Relaxed point defects in LaNbN2 (P63/mmc)

Each is one defect in a periodic cell, named by the atoms that it adds and removes. Nearby atoms may have rearranged, and its site needn't be the most stable one. Unless it was free, the lattice is the bulk crystal's, which may come from another functional.

One N vacancy (La18N35Nb18), relaxed in r2SCAN:
71
Lattice="-9.7512 0 0 4.8756 -8.4448 0 0 0 11.7736" pbc="T T T"
La 0 -5.636 0.012
La -8.121 -2.812 0.012
La -1.63 -2.812 0.012
N -1.631 -6.574 1.685
N 1.631 -6.574 1.685
N -6.493 -3.756 1.685
N -3.258 -3.756 1.685
N 0 -3.753 1.688
N -8.124 -0.93 1.685
N -4.876 -0.938 1.688
N -1.627 -0.93 1.685
Nb 0 -7.508 2.938
Nb -1.644 -4.703 2.925
Nb 1.644 -4.703 2.925
Nb -6.5 -1.876 2.938
Nb -3.252 -1.876 2.938
Nb 0 -1.855 2.925
Nb -3.195 -7.538 2.961
Nb 3.195 -7.538 2.961
Nb -4.876 -4.628 2.961
N -4.876 -6.568 4.049
N -1.618 -6.581 4.193
N 1.618 -6.581 4.193
N 0 -3.753 4.18
N -6.494 -3.741 4.193
N -3.258 -3.741 4.193
N -8.112 -0.938 4.193
N -4.876 -0.938 4.195
N -1.64 -0.938 4.193
La -4.876 -8.425 5.849
La -6.484 -5.64 5.849
La -3.268 -5.64 5.849
La 0 -5.627 5.884
La -4.876 -2.813 5.895
La -1.623 -2.816 5.884
La 1.623 -2.816 5.884
La -6.499 -0.001 5.895
La -3.252 -0.001 5.895
N -3.253 -7.505 7.564
N 0 -7.501 7.576
N 3.253 -7.505 7.564
N -4.876 -4.695 7.564
N -1.63 -4.694 7.578
N 1.63 -4.694 7.578
N -6.505 -1.879 7.576
N -3.246 -1.879 7.576
N 0 -1.871 7.578
Nb -4.876 -6.568 8.811
Nb -1.624 -6.568 8.823
Nb 1.624 -6.568 8.823
Nb -6.501 -3.752 8.823
Nb -3.25 -3.752 8.823
Nb 0 -3.753 8.835
Nb -8.126 -0.939 8.823
Nb -4.876 -0.938 8.826
Nb -1.626 -0.939 8.823
N -3.25 -7.507 10.057
N 0 -7.506 10.076
N 3.25 -7.507 10.057
N -4.876 -4.691 10.057
N -1.642 -4.701 10.09
N 1.642 -4.701 10.09
N -6.501 -1.877 10.076
N -3.25 -1.877 10.076
N 0 -1.857 10.09
La -4.876 -8.431 11.707
La -6.489 -5.637 11.707
La -3.262 -5.637 11.707
La -1.628 -8.443 11.772
La 1.628 -8.443 11.772
La -4.876 -2.818 11.772
